Relaxed surfaces of BiAlO3 (R3c)

Miller indices refer to the conventional cell with roughly a = 5.4 Å, c = 13.4 Å. A slab's termination, or an adsorbate's site, needn't be the most stable one. Unless it was free, the lattice is the bulk crystal's, which may come from another functional.

A (02-21) slab (10 Al, 10 Bi and 30 O atoms), relaxed in r2SCAN with the first 20 atoms held:
50
Lattice="5.3726 0 0 -2.6863 9.039 0 0 0 25.6724" pbc="T T F"
O -0.2 8.493 10.668
Bi 2.686 9.005 10.704
O 1.488 3.957 10.761
Al 0 2.916 11.218
O 3.975 1.557 11.567
O 2.886 6.033 11.814
O 1.198 1.498 11.907
Bi 0 6.546 11.85
Al 2.686 0.456 12.364
O 1.398 8.137 12.713
O -0.2 3.574 12.96
Bi 2.686 4.087 12.996
O -1.198 8.077 13.053
Al 2.686 7.036 13.51
O 1.288 5.677 13.859
O 2.886 1.115 14.106
Bi 0 1.627 14.142
O -1.488 5.618 14.199
Al 0 4.577 14.656
O 1.398 3.218 15.005
O 0.295 6.785 7.299
O 4.357 2.436 7.37
Bi 2.559 7.172 7.359
O -1.394 9.018 7.907
Al -0.08 1.137 8.013
O 2.3 4.528 8.32
Bi 0.079 4.845 8.312
O 1.462 8.802 8.362
Al -0.116 7.885 8.83
O -1.695 6.644 9.139
Bi 2.907 2.571 9.157
O 0.221 1.881 9.582
O 1 6.373 9.679
Al 2.562 5.368 10.106
O 4.105 4.069 10.266
O 2.555 7.676 15.226
Bi 0.006 8.364 15.319
O 4.184 3.198 15.351
Al 2.72 2.233 15.979
O 1.29 0.779 16.269
O 0.192 5.247 16.411
Bi 2.769 5.729 16.379
O 3.956 0.763 16.47
Al 2.656 8.641 16.801
O -1.322 7.357 17.4
O 2.357 3.259 17.468
O 1.544 7.372 17.571
Bi 0.288 3.43 17.798
Al 0.111 6.445 17.869
O 0.188 5.136 18.993

A (02-21) slab (16 Al, 16 Bi and 48 O atoms), relaxed in r2SCAN with the first 30 atoms held:
80
Lattice="5.3726 0 0 -2.6863 9.039 0 0 0 32.5482" pbc="T T F"
O -0.2 3.574 12.96
Bi 2.686 4.087 12.996
O -1.198 8.077 13.053
Al 2.686 7.036 13.51
O 1.288 5.677 13.859
O 2.886 1.115 14.106
Bi 0 1.627 14.142
O -1.488 5.618 14.199
Al 0 4.577 14.656
O 1.398 3.218 15.005
O 4.174 3.159 15.345
O 2.487 7.694 15.252
Bi 0 8.207 15.288
Al 2.686 2.117 15.802
O 1.288 0.759 16.15
O 0.2 5.235 16.398
Bi 2.686 5.748 16.434
O 3.885 0.699 16.491
Al 2.686 8.697 16.948
O -1.288 7.338 17.296
O 2.487 2.776 17.544
Bi 0 3.288 17.58
O 1.488 7.279 17.637
Al 0 6.238 18.094
O -1.398 4.879 18.442
O 0.2 0.316 18.69
Bi 2.686 0.829 18.726
O 1.198 4.82 18.783
Al 2.686 3.778 19.24
O 4.084 2.42 19.588
O 0.368 6.808 7.289
Bi 2.601 7.235 7.302
O 4.454 2.41 7.467
O -1.32 9.01 7.868
Al 0.015 1.107 8.121
Bi 0.068 4.837 8.257
O 2.267 4.444 8.369
O 1.536 8.785 8.415
Al -0.073 7.88 8.808
O -1.713 6.606 9.067
Bi 2.977 2.524 9.187
O 0.377 1.832 9.674
O 0.961 6.323 9.697
Al 2.557 5.363 10.067
O -1.17 4.058 10.234
O -0.263 8.482 10.595
O 1.576 3.963 10.868
Bi -2.609 8.948 10.912
Al 0.102 2.905 11.217
O 3.982 1.578 11.541
O 2.922 6.071 11.758
Bi -0.018 6.506 11.851
O 1.185 1.47 12.037
Al 2.723 0.5 12.36
O 1.393 8.145 12.712
O -0.207 6.921 19.832
O 1.502 2.347 19.896
Bi 2.685 7.357 19.894
Al 0.016 1.327 20.333
O 1.332 8.999 20.826
O 2.851 4.451 20.963
Bi -0.031 4.982 21.104
O -1.47 8.946 21.113
Al 0.012 7.871 21.547
O 1.396 6.544 21.857
O -0.092 1.999 22.064
Bi 2.714 2.648 22.167
O -1.224 6.522 22.204
Al 2.698 5.549 22.877
Bi 0.103 0.028 23.17
O 1.315 4.118 23.155
O 3.989 4.115 23.296
O 0.127 8.526 23.33
Al -0.011 2.928 23.658
O 1.356 1.641 24.256
O 4.201 1.699 24.382
O 2.354 6.581 24.354
Al 2.803 0.748 24.734
Bi 0.312 6.799 24.769
O 0.273 8.528 25.913
